Relaxed surfaces of Hf6C5 (C2/m)

Miller indices refer to the conventional cell with roughly a = 5.7 Å, b = 9.9 Å, c = 5.7 Å, beta = 109.7°. A slab's termination, or an adsorbate's site, needn't be the most stable one. Unless it was free, the lattice is the bulk crystal's, which may come from another functional.

A (131) slab (25 C and 30 Hf atoms), relaxed in r2SCAN:
55
Lattice="7.3382 0 0 2.9474 8.8177 0 0 0 24.4388" pbc="T T F"
Hf 5.173 0.748 7.585
C 2.964 1.461 7.611
C 5.857 2.942 7.557
C 8.801 4.42 7.6
C 7.356 7.354 7.561
C 2.947 8.806 7.558
Hf 8.045 2.185 7.69
Hf 3.655 3.55 7.68
Hf 6.702 5.096 7.651
Hf 9.459 6.681 7.677
Hf 5.213 8.191 7.687
C 8.073 2.202 9.894
Hf 5.922 3.021 9.924
C 3.685 3.661 9.87
Hf 1.496 4.414 9.856
C 6.617 5.139 9.88
C 9.539 6.628 9.871
Hf 7.316 7.257 9.93
C 5.154 8.095 9.886
Hf 3.004 8.79 9.901
Hf 2.863 1.514 9.954
Hf 4.384 5.864 9.969
Hf 5.166 8.1 12.139
C 0 0 12.219
C 2.938 1.479 12.228
Hf 8.036 2.11 12.229
C 5.868 2.946 12.227
Hf 3.749 3.626 12.204
Hf 6.537 5.192 12.235
C 4.417 5.872 12.212
Hf 2.25 6.708 12.21
C 7.348 7.339 12.211
Hf 5.12 0.718 12.299
Hf 7.282 0.028 14.538
Hf 2.97 1.561 14.508
Hf 5.901 2.954 14.47
Hf 4.363 5.796 14.515
C 2.213 6.616 14.545
Hf 7.423 7.304 14.484
C 5.132 0.723 14.552
C 0.746 2.19 14.568
C 3.668 3.679 14.559
Hf 8.79 4.404 14.583
C 6.6 5.156 14.569
Hf 2.24 6.633 16.748
Hf 5.072 0.626 16.751
Hf 0.827 2.137 16.761
Hf 3.584 3.722 16.788
C 1.484 4.397 16.839
Hf 6.63 5.268 16.759
C 7.322 7.357 16.828
C 7.339 0.011 16.881
C 2.929 1.463 16.878
C 4.428 5.876 16.882
Hf 5.112 8.07 16.853

A (10-1) slab (25 C and 30 Hf atoms), relaxed in r2SCAN:
55
Lattice="6.5669 0 0 0 9.8347 0 0 0 24.5041" pbc="T T F"
Hf 3.277 0 7.592
C 1.658 1.647 7.595
C 4.919 1.65 7.612
C 4.941 4.917 7.618
C 1.658 8.188 7.595
C 4.919 8.185 7.612
Hf 0.001 0 7.744
Hf 3.338 3.186 7.716
Hf 6.509 3.198 7.681
Hf 3.338 6.649 7.716
Hf 6.509 6.636 7.681
C 0.001 0 9.923
Hf 1.598 1.69 9.93
C 0 3.266 9.905
C 3.283 3.265 9.902
Hf 4.935 4.917 9.857
C 0 6.569 9.905
C 3.283 6.569 9.902
Hf 1.598 8.144 9.93
Hf 4.97 1.693 9.985
Hf 1.642 4.917 10.023
Hf 4.97 8.142 9.985
Hf 0.009 0 12.161
Hf 3.236 3.208 12.232
Hf 3.236 6.626 12.232
Hf 3.272 0 12.343
C 4.924 1.648 12.252
C 1.641 1.656 12.252
Hf 0.045 3.208 12.272
C 1.641 4.917 12.252
Hf 0.045 6.626 12.272
C 1.641 8.179 12.252
C 4.924 8.187 12.252
Hf 4.878 1.693 14.519
Hf 1.64 4.917 14.481
Hf 4.878 8.142 14.519
C 3.281 0 14.581
Hf 1.683 1.69 14.574
C 3.282 3.266 14.599
C 6.566 3.265 14.602
Hf 4.913 4.917 14.647
C 3.282 6.569 14.599
C 6.566 6.569 14.602
Hf 1.683 8.144 14.574
Hf 3.281 0 16.76
Hf 3.34 3.198 16.824
Hf 6.51 3.186 16.788
Hf 3.34 6.636 16.824
Hf 6.51 6.649 16.788
Hf 0.005 0 16.912
C 1.624 1.647 16.909
C 4.93 1.65 16.892
C 4.907 4.917 16.886
C 1.624 8.188 16.909
C 4.93 8.185 16.892
